Relaxed structures from a DFT study of CH on Te's site in free-standing monolayer GaTe

They can include metastable forms and reference structures, such as a clean host or a free molecule. Learned potentials proposed many of the starting structures, and made any amorphous part.

A slab (CGa72HTe71, charge -1), relaxed in r2SCAN+rVV10:
145
Lattice="24.3866 0 0 -12.1933 21.1194 0 0 0 21" pbc="T T F"
Te 0.001 2.347 7.668
Te 8.12 2.349 7.921
Te 16.268 2.349 7.921
Te 4.047 2.351 7.886
Te 12.194 2.351 7.932
Te 20.341 2.352 7.886
Te -2.027 5.848 7.887
Te 2.028 5.849 7.886
Te 6.095 5.865 7.908
Te 10.16 5.866 7.933
Te 14.228 5.866 7.933
Te 18.293 5.865 7.908
Te -4.061 9.377 7.921
Te 0.001 9.391 7.887
Te 4.063 9.377 7.921
Te 8.128 9.385 7.934
Te 12.194 9.386 7.939
Te 16.26 9.385 7.934
Te -6.099 12.904 7.932
Te -2.033 12.906 7.916
Te 2.035 12.906 7.916
Te 6.101 12.904 7.932
Te 10.162 12.908 7.934
Te 14.226 12.908 7.934
Te -8.135 16.433 7.921
Te -4.065 16.425 7.916
Te 0.001 16.426 7.919
Te 4.066 16.425 7.917
Te 8.137 16.433 7.921
Te 12.194 16.429 7.908
Te -6.092 19.944 7.886
Te -2.031 19.948 7.916
Te 2.032 19.948 7.916
Te 6.093 19.943 7.886
Te -10.174 19.959 7.886
Te 10.175 19.959 7.887
Ga 4.059 0.003 9.141
Ga 20.329 0.003 9.141
Ga 0.001 0.099 9.135
Ga -1.945 3.47 9.135
Ga 1.947 3.47 9.133
Ga 0.001 7.032 9.141
Ga 6.061 3.512 9.163
Ga 10.15 3.514 9.186
Ga 14.238 3.514 9.186
Ga 18.327 3.512 9.163
Ga -4.039 7.012 9.163
Ga 4.041 7.012 9.163
Ga 8.115 7.031 9.183
Ga 12.194 7.035 9.191
Ga 16.274 7.031 9.183
Ga -6.085 10.552 9.186
Ga -2.022 10.551 9.166
Ga 2.023 10.551 9.166
Ga 6.086 10.552 9.186
Ga 10.158 10.562 9.191
Ga 14.23 10.562 9.191
Ga -8.129 14.093 9.186
Ga -4.062 14.081 9.177
Ga 0.001 14.076 9.173
Ga 4.063 14.081 9.177
Ga 8.13 14.093 9.186
Ga 12.194 14.097 9.183
Ga -10.172 17.634 9.163
Ga -6.099 17.612 9.166
Ga -2.034 17.601 9.173
Ga 2.036 17.601 9.173
Ga 6.1 17.612 9.166
Ga 10.174 17.634 9.163
Ga -4.076 21.115 9.166
Ga 0.001 21.117 9.177
Ga 4.078 21.115 9.166
Ga 4.046 0.011 11.567
Ga 8.109 -0.002 11.593
Ga 12.194 -0.002 11.603
Ga 16.28 -0.002 11.593
Ga 20.342 0.011 11.567
Ga 0.001 0.461 11.552
Ga -1.632 3.289 11.553
Ga 1.634 3.289 11.551
Ga 5.998 3.508 11.588
Ga 10.134 3.511 11.612
Ga 14.254 3.511 11.613
Ga 18.39 3.508 11.588
Ga -4.004 6.96 11.588
Ga 0.001 7.017 11.567
Ga 4.005 6.96 11.589
Ga 8.105 7.025 11.609
Ga 12.194 7.032 11.617
Ga 16.283 7.025 11.609
Ga -6.074 10.54 11.613
Ga -2.019 10.542 11.593
Ga 2.021 10.542 11.593
Ga 6.076 10.54 11.613
Ga 10.155 10.563 11.617
Ga 14.233 10.563 11.617
Ga -8.134 14.108 11.613
Ga -4.062 14.08 11.603
Ga 0.001 14.074 11.6
Ga 4.064 14.08 11.603
Ga 8.136 14.108 11.613
Ga 12.194 14.108 11.609
Ga -6.105 17.619 11.593
Ga -2.037 17.602 11.6
Ga 2.038 17.602 11.6
Ga 6.106 17.619 11.593
Ga -10.2 17.691 11.588
Ga 10.201 17.691 11.589
C 0.001 2.347 12.235
Te 8.072 2.346 12.841
Te 16.316 2.346 12.841
Te 3.914 2.354 12.774
Te 20.473 2.354 12.774
Te -1.963 5.732 12.774
Te 1.965 5.732 12.774
Te -4.034 9.336 12.842
Te 4.036 9.336 12.842
Te 0.001 9.362 12.848
Te -8.157 16.477 12.842
Te 8.158 16.477 12.842
Te -6.116 19.958 12.848
Te 6.118 19.958 12.849
Te -10.242 20.072 12.774
Te 10.244 20.072 12.774
Te 12.194 2.346 12.857
Te 6.068 5.849 12.856
Te 18.32 5.849 12.856
Te 10.15 5.862 12.866
Te 14.238 5.862 12.866
Te 8.12 9.379 12.866
Te 12.194 9.386 12.87
Te 16.268 9.378 12.866
Te -6.095 12.906 12.857
Te -2.032 12.896 12.853
Te 2.033 12.896 12.853
Te 6.097 12.906 12.858
Te 10.164 12.918 12.866
Te 14.224 12.918 12.866
Te -4.073 16.431 12.853
Te 0.001 16.426 12.853
Te 4.074 16.431 12.853
Te 12.194 16.46 12.856
Te -2.04 19.952 12.853
Te 2.042 19.952 12.853
H 0.001 2.347 13.332

A slab (CGa72HTe71, charge -2, net moment 1 μB), relaxed in r2SCAN+rVV10:
145
Lattice="24.3866 0 0 -12.1933 21.1194 0 0 0 21" pbc="T T F"
Te 0.001 2.346 7.671
Te 8.12 2.348 7.931
Te 16.268 2.348 7.931
Te 4.047 2.357 7.878
Te 12.194 2.359 7.92
Te 20.341 2.357 7.879
Te -2.032 5.844 7.878
Te 2.033 5.845 7.878
Te 6.089 5.861 7.897
Te 10.166 5.861 7.923
Te 14.221 5.861 7.923
Te 18.299 5.861 7.896
Te -4.061 9.376 7.931
Te 0 9.398 7.878
Te 4.062 9.376 7.931
Te 8.128 9.392 7.923
Te 12.194 9.386 7.948
Te 16.26 9.392 7.923
Te -6.107 12.899 7.92
Te -2.026 12.902 7.905
Te 2.027 12.902 7.905
Te 6.108 12.899 7.921
Te 10.155 12.904 7.923
Te 14.233 12.904 7.923
Te -8.135 16.432 7.931
Te -4.064 16.432 7.905
Te 0.001 16.425 7.931
Te 4.065 16.432 7.905
Te 8.136 16.432 7.931
Te 12.194 16.435 7.896
Te -6.086 19.94 7.878
Te -2.038 19.942 7.905
Te 2.039 19.942 7.905
Te 6.087 19.939 7.878
Te -10.179 19.956 7.878
Te 10.18 19.956 7.879
Ga 4.059 0.002 9.136
Ga 20.328 0.002 9.136
Ga 0 0.095 9.132
Ga -1.949 3.472 9.133
Ga 1.951 3.472 9.131
Ga 0 7.034 9.136
Ga 6.056 3.516 9.161
Ga 10.156 3.516 9.184
Ga 14.232 3.516 9.184
Ga 18.332 3.516 9.161
Ga -4.041 7.005 9.161
Ga 4.042 7.005 9.161
Ga 8.115 7.031 9.177
Ga 12.194 7.028 9.189
Ga 16.272 7.031 9.177
Ga -6.091 10.555 9.184
Ga -2.018 10.555 9.164
Ga 2.018 10.555 9.165
Ga 6.092 10.555 9.184
Ga 10.152 10.565 9.189
Ga 14.236 10.565 9.189
Ga -8.129 14.086 9.184
Ga -4.062 14.08 9.172
Ga 0.001 14.069 9.173
Ga 4.063 14.08 9.172
Ga 8.13 14.086 9.184
Ga 12.194 14.095 9.177
Ga -10.179 17.636 9.161
Ga -6.093 17.613 9.164
Ga -2.04 17.604 9.172
Ga 2.042 17.604 9.173
Ga 6.094 17.613 9.164
Ga 10.18 17.636 9.162
Ga -4.075 21.108 9.164
Ga 0 21.117 9.171
Ga 4.076 21.108 9.164
Ga 1.634 3.289 11.55
Ga 4.047 0.01 11.57
Ga 20.342 0.011 11.57
Ga 0.001 0.459 11.551
Ga -1.633 3.289 11.552
Ga 5.992 3.51 11.588
Ga 10.14 3.512 11.613
Ga 14.248 3.512 11.613
Ga 18.395 3.51 11.588
Ga -4.004 6.953 11.588
Ga 0.001 7.018 11.57
Ga 4.005 6.953 11.588
Ga 8.105 7.025 11.614
Ga 12.194 7.025 11.617
Ga 16.283 7.025 11.614
Ga -6.079 10.544 11.613
Ga -2.015 10.547 11.593
Ga 2.016 10.547 11.593
Ga 6.081 10.544 11.613
Ga 10.15 10.566 11.617
Ga 14.238 10.566 11.617
Ga -8.133 14.101 11.613
Ga -4.062 14.08 11.609
Ga 0.001 14.066 11.602
Ga 4.063 14.08 11.609
Ga 8.134 14.101 11.613
Ga 12.194 14.108 11.614
Ga -6.098 17.619 11.593
Ga -2.043 17.605 11.601
Ga 2.044 17.605 11.601
Ga 6.099 17.62 11.593
Ga -10.205 17.694 11.588
Ga 10.206 17.695 11.588
Ga -4.083 21.11 11.593
Ga 0.001 21.117 11.608
Ga 4.084 21.11 11.593
C 0.001 2.346 12.231
Te 8.071 2.345 12.829
Te 16.317 2.345 12.829
Te 3.912 2.36 12.778
Te 20.475 2.36 12.779
Te -1.967 5.727 12.778
Te 1.968 5.726 12.778
Te -4.034 9.335 12.829
Te 4.035 9.335 12.83
Te 0.001 16.425 12.841
Te -8.157 16.477 12.829
Te 8.158 16.477 12.83
Te -10.249 20.07 12.778
Te 10.25 20.071 12.779
Te 12.194 2.354 12.868
Te 6.061 5.845 12.865
Te 18.327 5.845 12.865
Te 10.157 5.857 12.874
Te 14.231 5.857 12.874
Te 0.001 9.369 12.854
Te 8.119 9.386 12.874
Te 12.194 9.386 12.857
Te 16.268 9.386 12.874
Te -6.103 12.902 12.868
Te -2.025 12.891 12.864
Te 2.026 12.891 12.864
Te 6.104 12.902 12.868
Te 10.156 12.914 12.874
Te 14.231 12.914 12.874
Te -4.073 16.439 12.864
Te 4.075 16.439 12.864
Te 12.194 16.468 12.865
Te -2.048 19.947 12.864
Te 2.049 19.947 12.864
Te -6.11 19.954 12.854
Te 6.112 19.954 12.854
H 0.002 2.346 13.329

A slab (CGa72HTe71, charge +2, net moment 1 μB), relaxed in HSE06:
145
Lattice="24.5458 0 0 -12.2729 21.2573 0 0 0 21" pbc="T T F"
Te 0 2.362 7.802
Te 8.201 2.361 7.841
Te 6.162 5.92 7.846
Te 10.234 5.907 7.849
Te 0.003 9.485 7.815
Te 4.1 9.466 7.846
Te -6.137 12.99 7.848
Te -2.046 13.003 7.839
Te 2.049 13 7.84
Te -4.08 16.526 7.837
Te 0.001 16.533 7.847
Te 4.084 16.527 7.84
Te -6.103 20.06 7.811
Te -2.035 20.073 7.835
Te 2.037 20.072 7.837
Te 6.108 20.059 7.802
Te 4.108 2.364 7.876
Te 12.272 2.364 7.85
Te 16.346 2.356 7.851
Te 20.444 2.357 7.857
Te -2.049 5.912 7.877
Te 2.056 5.92 7.878
Te 14.306 5.906 7.853
Te 18.385 5.915 7.876
Te 12.27 9.447 7.86
Te -4.097 9.469 7.862
Te 8.187 9.453 7.852
Te 16.355 9.456 7.852
Te 6.138 12.989 7.856
Te 10.222 12.979 7.857
Te 14.321 12.978 7.853
Te -8.167 16.516 7.861
Te 8.168 16.52 7.855
Te 12.269 16.506 7.877
Te -10.223 20.068 7.876
Te 10.217 20.068 7.857
Ga 12.274 -0.001 9.102
Ga 2.048 3.544 9.053
Ga 14.305 3.548 9.11
Ga 18.386 3.538 9.074
Ga 22.492 3.537 9.069
Ga 6.175 3.559 9.074
Ga 10.239 3.551 9.11
Ga 0.001 7.145 9.061
Ga 4.124 7.111 9.077
Ga 8.21 7.102 9.109
Ga 12.267 7.09 9.118
Ga 16.326 7.105 9.107
Ga 20.437 7.107 9.071
Ga 2.051 10.649 9.095
Ga 6.15 10.634 9.116
Ga 10.228 10.622 9.12
Ga 14.309 10.623 9.119
Ga 18.39 10.64 9.113
Ga -2.038 10.654 9.093
Ga 12.271 14.129 9.11
Ga 16.364 14.149 9.113
Ga -4.09 14.172 9.105
Ga 0.003 14.176 9.103
Ga 4.091 14.173 9.108
Ga 8.18 14.157 9.116
Ga -6.111 17.708 9.09
Ga -2.04 17.715 9.1
Ga 2.044 17.713 9.102
Ga 6.116 17.711 9.093
Ga 10.211 17.696 9.076
Ga 14.328 17.688 9.071
Ga -8.13 21.228 9.058
Ga 4.078 21.24 9.091
Ga 8.131 21.228 9.061
Ga -4.07 21.252 9.089
Ga 12.263 21.253 9.067
Ga -0.01 0.429 11.541
Ga -1.679 3.319 11.542
Ga 18.451 3.535 11.542
Ga 6.109 3.557 11.537
Ga 0 7.13 11.526
Ga 4.09 7.055 11.54
Ga 20.472 7.05 11.545
Ga -2.036 10.644 11.547
Ga 2.048 10.639 11.548
Ga -6.118 17.714 11.544
Ga 6.123 17.719 11.547
Ga 14.296 17.745 11.544
Ga 10.242 17.753 11.544
Ga -8.144 21.235 11.523
Ga 4.088 21.243 11.544
Ga 8.144 21.235 11.521
Ga -4.08 21.254 11.542
Ga 12.274 0 11.555
Ga 1.666 3.324 11.551
Ga 10.222 3.549 11.564
Ga 14.321 3.545 11.565
Ga 8.199 7.095 11.563
Ga 12.267 7.087 11.572
Ga 16.336 7.099 11.563
Ga 6.139 10.62 11.569
Ga 10.225 10.623 11.574
Ga 14.312 10.625 11.573
Ga 18.401 10.627 11.567
Ga 12.271 14.14 11.566
Ga -4.091 14.171 11.558
Ga 0.003 14.172 11.557
Ga 4.092 14.172 11.56
Ga 8.186 14.172 11.57
Ga 16.358 14.164 11.567
Ga -2.043 17.716 11.554
Ga 2.047 17.715 11.555
C -0.005 2.359 12.101
Te 3.962 2.371 12.633
Te -1.984 5.787 12.642
Te 1.989 5.788 12.635
Te -10.298 20.188 12.639
Te 20.585 2.361 12.661
Te 10.292 20.189 12.661
Te 8.144 2.359 12.791
Te 12.271 2.359 12.815
Te 16.402 2.355 12.783
Te 6.13 5.9 12.791
Te 10.223 5.901 12.829
Te 14.317 5.901 12.825
Te 18.415 5.897 12.761
Te -4.069 9.42 12.776
Te 4.069 9.415 12.796
Te 8.178 9.444 12.832
Te 12.271 9.445 12.832
Te 16.364 9.448 12.829
Te 0.003 9.453 12.803
Te -6.133 12.992 12.823
Te -2.046 12.991 12.814
Te 2.047 12.987 12.815
Te 6.134 12.99 12.821
Te 10.224 12.99 12.829
Te 14.32 12.99 12.83
Te -4.091 16.534 12.812
Te 0.001 16.534 12.809
Te 4.094 16.535 12.813
Te 12.27 16.541 12.763
Te -8.194 16.566 12.775
Te 8.195 16.57 12.787
Te -6.129 20.076 12.798
Te -2.047 20.08 12.811
Te 2.048 20.079 12.811
Te 6.135 20.076 12.81
H 0.001 2.361 13.198

A slab (CGa72HTe71, charge +1, net moment 2 μB), relaxed in HSE06:
145
Lattice="24.5458 0 0 -12.2729 21.2573 0 0 0 21" pbc="T T F"
Te 0 2.363 7.76
Te 2.06 5.91 7.83
Te 0.008 9.473 7.83
Te 6.116 20.058 7.825
Te 10.225 20.062 7.836
Te 4.09 2.379 7.89
Te 8.193 2.369 7.871
Te 12.273 2.365 7.873
Te 16.349 2.357 7.87
Te 20.448 2.351 7.891
Te -2.038 5.914 7.898
Te 6.148 5.92 7.851
Te 10.229 5.909 7.876
Te 14.308 5.906 7.873
Te 18.39 5.914 7.879
Te 4.096 9.449 7.864
Te 12.27 9.448 7.883
Te -4.094 9.463 7.872
Te 8.184 9.451 7.878
Te 16.357 9.454 7.873
Te -6.138 12.988 7.871
Te -2.044 12.997 7.86
Te 2.05 12.995 7.862
Te 6.14 12.988 7.879
Te 10.224 12.986 7.877
Te 14.315 12.984 7.875
Te -8.18 16.519 7.876
Te -4.081 16.524 7.859
Te 0.002 16.532 7.867
Te 4.089 16.527 7.862
Te 8.18 16.527 7.864
Te 12.264 16.514 7.857
Te -10.239 20.073 7.904
Te -6.113 20.065 7.882
Te -2.033 20.073 7.859
Te 2.041 20.073 7.861
Ga 4.107 0 9.073
Ga 8.212 0.007 9.112
Ga 12.279 0.001 9.122
Ga 24.514 0.026 9.089
Ga -2.023 3.527 9.063
Ga 14.31 3.548 9.13
Ga 18.392 3.542 9.092
Ga 2.013 3.558 9.095
Ga 6.152 3.568 9.102
Ga 10.236 3.552 9.131
Ga -4.101 7.099 9.091
Ga 0.038 7.123 9.081
Ga 4.095 7.086 9.106
Ga 8.186 7.093 9.129
Ga 12.268 7.09 9.136
Ga 16.338 7.1 9.125
Ga -2.031 10.638 9.108
Ga 2.052 10.636 9.112
Ga 6.136 10.627 9.133
Ga 10.224 10.629 9.138
Ga 14.311 10.628 9.136
Ga 18.399 10.633 9.129
Ga -4.089 14.166 9.122
Ga 0.006 14.17 9.119
Ga 4.093 14.171 9.124
Ga 8.182 14.171 9.133
Ga 12.268 14.158 9.128
Ga 16.36 14.154 9.13
Ga -6.123 17.691 9.111
Ga -2.04 17.713 9.12
Ga 2.049 17.711 9.119
Ga 6.131 17.708 9.111
Ga 10.224 17.71 9.105
Ga 14.306 17.687 9.097
Ga 4.09 21.241 9.109
Ga 8.16 21.21 9.081
Ga -0.026 0.445 11.543
Ga 1.652 3.343 11.538
Ga 0.039 7.106 11.538
Ga 8.176 21.219 11.536
Ga 4.099 0.005 11.564
Ga 8.204 0.009 11.566
Ga 12.28 0.002 11.575
Ga -1.663 3.321 11.566
Ga 10.221 3.549 11.585
Ga 14.327 3.545 11.583
Ga 18.457 3.541 11.556
Ga 6.088 3.563 11.558
Ga -4.068 7.045 11.556
Ga 4.056 7.029 11.558
Ga 8.175 7.086 11.582
Ga 12.268 7.087 11.59
Ga 16.348 7.094 11.578
Ga -2.028 10.628 11.562
Ga 2.049 10.626 11.565
Ga 6.125 10.614 11.587
Ga 10.222 10.63 11.591
Ga 14.314 10.63 11.589
Ga 18.41 10.62 11.582
Ga -4.089 14.165 11.574
Ga 0.006 14.167 11.573
Ga 4.094 14.17 11.576
Ga 8.188 14.187 11.586
Ga 12.268 14.17 11.581
Ga 16.355 14.169 11.584
Ga -6.129 17.696 11.566
Ga -2.042 17.714 11.573
Ga 2.053 17.713 11.573
Ga 6.139 17.716 11.565
Ga 14.278 17.743 11.559
Ga 10.254 17.772 11.557
Ga 4.101 21.244 11.562
C 0.002 2.364 12.143
Te 3.954 2.385 12.676
Te 20.59 2.359 12.658
Te -1.975 5.789 12.651
Te 1.988 5.782 12.737
Te -10.313 20.186 12.656
Te 10.301 20.188 12.729
Te 8.141 2.367 12.807
Te 12.275 2.361 12.833
Te 16.406 2.356 12.801
Te 6.117 5.902 12.826
Te 10.219 5.905 12.841
Te 14.32 5.902 12.841
Te 18.421 5.897 12.789
Te -4.065 9.414 12.797
Te 0.006 9.44 12.818
Te 4.066 9.403 12.816
Te 8.175 9.443 12.841
Te 12.271 9.448 12.844
Te 16.367 9.446 12.841
Te -6.134 12.989 12.834
Te -2.044 12.983 12.824
Te 2.048 12.983 12.826
Te 6.137 12.99 12.831
Te 10.227 12.997 12.842
Te 14.314 12.996 12.841
Te -4.089 16.529 12.827
Te 0.003 16.532 12.824
Te 4.099 16.535 12.826
Te 12.265 16.549 12.818
Te -8.205 16.565 12.799
Te 8.206 16.577 12.815
Te -6.133 20.076 12.777
Te -2.041 20.078 12.829
Te 2.054 20.079 12.824
Te 6.145 20.076 12.822
H -0.003 2.365 13.24

A slab (CGa72HTe71, charge +1), relaxed in HSE06:
145
Lattice="24.5458 0 0 -12.2729 21.2573 0 0 0 21" pbc="T T F"
Te 8.195 2.363 7.848
Te 16.349 2.363 7.847
Te 6.158 5.918 7.829
Te 18.387 5.919 7.829
Te -4.098 9.462 7.847
Te 0 9.481 7.819
Te 4.098 9.461 7.847
Te -8.175 16.523 7.848
Te 8.175 16.523 7.848
Te 12.273 16.511 7.83
Te -6.11 20.062 7.818
Te 6.109 20.061 7.819
Te 0.001 2.362 7.924
Te 4.118 2.363 7.859
Te 12.273 2.367 7.872
Te 20.427 2.363 7.865
Te -2.059 5.93 7.865
Te 2.061 5.929 7.861
Te 10.232 5.908 7.872
Te 14.313 5.908 7.871
Te 12.273 9.449 7.879
Te 8.186 9.452 7.872
Te 16.36 9.453 7.871
Te -6.14 12.99 7.872
Te -2.047 12.997 7.855
Te 2.048 12.997 7.855
Te 6.14 12.99 7.872
Te 10.227 12.987 7.872
Te 14.319 12.987 7.872
Te -4.088 16.531 7.856
Te 0 16.535 7.862
Te 4.087 16.53 7.855
Te -10.215 20.055 7.858
Te -2.04 20.077 7.855
Te 2.04 20.077 7.855
Te 10.217 20.054 7.86
Ga 8.189 0 9.102
Ga 12.273 0.001 9.116
Ga 16.356 -0.001 9.101
Ga 10.229 3.547 9.124
Ga 14.315 3.547 9.124
Ga 2.091 3.569 9.078
Ga 6.168 3.566 9.088
Ga 18.374 3.567 9.087
Ga 22.458 3.568 9.074
Ga 0.003 7.135 9.065
Ga 4.127 7.104 9.088
Ga 8.19 7.092 9.119
Ga 12.272 7.089 9.131
Ga 16.354 7.093 9.119
Ga 20.417 7.106 9.087
Ga -2.048 10.638 9.101
Ga 2.049 10.638 9.101
Ga 6.14 10.631 9.124
Ga 10.229 10.629 9.131
Ga 14.317 10.63 9.131
Ga 18.405 10.631 9.124
Ga -8.183 14.171 9.124
Ga -4.091 14.173 9.116
Ga 0 14.173 9.113
Ga 4.091 14.173 9.116
Ga 8.183 14.17 9.124
Ga 12.273 14.164 9.119
Ga -6.132 17.711 9.102
Ga -2.046 17.716 9.113
Ga 2.046 17.716 9.113
Ga 6.131 17.709 9.101
Ga 10.231 17.676 9.088
Ga 14.315 17.678 9.088
Ga -8.143 21.235 9.066
Ga 8.143 21.232 9.065
Ga 12.274 21.206 9.081
Ga 6.101 3.563 11.54
Ga 18.441 3.565 11.539
Ga 4.092 7.048 11.54
Ga 20.453 7.049 11.539
Ga 0.004 7.118 11.526
Ga 10.262 17.736 11.54
Ga 14.284 17.738 11.54
Ga -8.157 21.244 11.526
Ga 8.158 21.24 11.526
Ga 8.178 0.003 11.554
Ga 12.273 0.002 11.568
Ga 16.367 0.002 11.554
Ga 0.003 0.426 11.554
Ga -1.673 3.329 11.555
Ga 1.678 3.329 11.552
Ga 10.211 3.544 11.578
Ga 14.333 3.544 11.577
Ga 8.179 7.086 11.573
Ga 12.273 7.085 11.584
Ga 16.365 7.087 11.573
Ga -6.129 10.617 11.578
Ga -2.045 10.627 11.554
Ga 2.046 10.627 11.554
Ga 6.129 10.617 11.578
Ga 10.226 10.631 11.584
Ga 14.32 10.631 11.584
Ga -8.19 14.187 11.578
Ga -4.092 14.173 11.569
Ga 0 14.169 11.566
Ga 4.092 14.172 11.569
Ga 8.19 14.186 11.578
Ga 12.273 14.176 11.573
Ga -6.14 17.718 11.554
Ga -2.049 17.718 11.566
Ga 2.049 17.718 11.566
Ga 6.139 17.717 11.554
C 0.002 2.362 12.084
Te 3.965 2.371 12.661
Te 20.581 2.371 12.652
Te -1.989 5.793 12.651
Te 1.99 5.792 12.658
Te -10.296 20.182 12.663
Te 10.298 20.182 12.66
Te 8.134 2.362 12.808
Te 12.273 2.363 12.821
Te 16.411 2.362 12.808
Te 6.123 5.898 12.821
Te 10.22 5.903 12.831
Te 14.326 5.903 12.832
Te 18.422 5.899 12.821
Te -4.066 9.409 12.808
Te 0 9.444 12.808
Te 4.067 9.409 12.808
Te 8.176 9.444 12.831
Te 12.273 9.449 12.836
Te 16.37 9.444 12.832
Te -6.137 12.992 12.821
Te -2.046 12.982 12.816
Te 2.047 12.983 12.816
Te 6.137 12.992 12.821
Te 10.229 13 12.831
Te 14.317 13 12.831
Te -4.1 16.539 12.816
Te 0 16.535 12.815
Te 4.1 16.539 12.816
Te -8.205 16.577 12.808
Te 8.205 16.576 12.808
Te 12.273 16.551 12.822
Te -6.141 20.081 12.81
Te -2.053 20.083 12.816
Te 2.053 20.083 12.816
Te 6.141 20.08 12.808
H 0.002 2.366 13.182

A slab (CGa72HTe71, charge +1), relaxed in HSE06:
145
Lattice="24.5458 0 0 -12.2729 21.2573 0 0 0 21" pbc="T T F"
Te 0 2.296 7.678
Te 0 9.475 7.831
Te -10.218 20.035 7.849
Te 10.218 20.035 7.848
Te 4.064 2.34 7.886
Te 20.483 2.34 7.886
Te 8.171 2.36 7.926
Te 12.274 2.368 7.939
Te 16.376 2.36 7.926
Te -2.037 5.815 7.884
Te 2.037 5.816 7.883
Te 6.154 5.883 7.911
Te 18.392 5.883 7.911
Te 8.187 9.435 7.947
Te 16.36 9.435 7.948
Te -4.092 9.465 7.888
Te 4.093 9.465 7.886
Te -6.139 12.981 7.919
Te -2.047 13.005 7.894
Te 2.048 13.006 7.894
Te 6.14 12.982 7.918
Te 10.228 12.971 7.931
Te 14.319 12.971 7.932
Te -8.179 16.511 7.908
Te -4.092 16.532 7.905
Te 0 16.545 7.901
Te 4.093 16.533 7.904
Te 8.18 16.511 7.907
Te 12.273 16.503 7.894
Te -6.134 20.064 7.891
Te -2.047 20.083 7.91
Te 2.048 20.083 7.91
Te 6.134 20.064 7.89
Te 10.228 5.899 7.955
Te 14.319 5.899 7.955
Te 12.274 9.432 7.953
Ga -4.053 7.059 9.013
Ga 0 7.087 8.987
Ga 4.053 7.06 9.012
Ga -1.95 3.403 9.143
Ga 1.95 3.404 9.142
Ga -2.036 10.645 9.12
Ga 2.037 10.645 9.12
Ga 0 14.189 9.147
Ga 10.234 17.703 9.143
Ga 14.312 17.703 9.144
Ga -8.199 21.223 9.136
Ga 8.2 21.223 9.135
Ga 12.272 21.231 9.093
Ga 6.094 3.502 9.154
Ga 10.216 3.527 9.194
Ga 14.331 3.527 9.194
Ga 18.453 3.502 9.154
Ga 8.181 7.076 9.193
Ga 12.273 7.078 9.212
Ga 16.366 7.075 9.193
Ga 6.143 10.633 9.17
Ga 10.234 10.627 9.2
Ga 14.313 10.627 9.2
Ga 18.404 10.633 9.171
Ga -4.096 14.18 9.16
Ga 4.097 14.181 9.159
Ga 8.188 14.168 9.177
Ga 12.274 14.166 9.177
Ga 16.359 14.168 9.178
Ga -6.144 17.711 9.158
Ga -2.05 17.72 9.158
Ga 2.05 17.72 9.158
Ga 6.144 17.711 9.157
Ga -4.104 21.242 9.165
Ga 4.105 21.242 9.164
Ga 0 21.25 9.171
Ga -0.002 7.232 11.419
Ga 4.392 7.295 11.434
Ga 20.155 7.293 11.435
Ga 0 0.243 11.54
Ga -1.597 3.109 11.568
Ga 1.595 3.109 11.567
Ga 6.017 3.501 11.602
Ga 10.197 3.523 11.646
Ga 14.35 3.523 11.646
Ga 18.529 3.502 11.601
Ga -2.034 10.664 11.574
Ga 2.035 10.665 11.574
Ga 6.173 10.665 11.628
Ga 18.374 10.664 11.629
Ga -4.097 14.189 11.612
Ga 0 14.195 11.6
Ga 4.098 14.19 11.611
Ga 8.197 14.189 11.63
Ga 12.274 14.18 11.63
Ga 16.35 14.188 11.631
Ga -6.152 17.723 11.612
Ga -2.053 17.726 11.612
Ga 2.053 17.726 11.611
Ga 6.153 17.723 11.611
Ga 10.254 17.744 11.595
Ga 14.293 17.744 11.597
Ga -8.223 21.234 11.593
Ga 8.223 21.234 11.592
Ga -4.119 21.25 11.618
Ga 0 21.252 11.624
Ga 4.12 21.25 11.617
Ga 8.196 7.093 11.651
Ga 12.273 7.081 11.665
Ga 16.351 7.093 11.652
Ga 10.239 10.636 11.653
Ga 14.309 10.636 11.653
C 0 2.117 12.226
Te 3.918 2.362 12.811
Te 20.627 2.36 12.813
Te 0.001 9.447 12.845
Te -10.293 20.117 12.804
Te 10.292 20.117 12.804
Te 8.104 2.365 12.868
Te 12.274 2.356 12.885
Te 16.443 2.365 12.868
Te 6.057 5.887 12.877
Te 10.212 5.887 12.915
Te 14.334 5.887 12.915
Te 18.49 5.887 12.879
Te 8.175 9.448 12.906
Te 12.273 9.442 12.917
Te 16.372 9.448 12.907
Te -4.057 9.451 12.869
Te 4.058 9.452 12.868
Te -6.132 13.005 12.889
Te -2.041 12.995 12.856
Te 2.043 12.995 12.855
Te 6.133 13.006 12.888
Te 10.229 12.995 12.896
Te 14.318 12.995 12.897
Te -4.097 16.542 12.867
Te 0.001 16.544 12.862
Te 4.098 16.543 12.866
Te 12.273 16.539 12.867
Te -8.202 16.555 12.864
Te 8.202 16.555 12.863
Te -6.165 20.083 12.866
Te -2.057 20.085 12.871
Te 2.058 20.085 12.871
Te 6.166 20.083 12.865
Te -1.396 5.507 12.987
Te 1.388 5.504 12.992
H 0.001 2.103 13.322
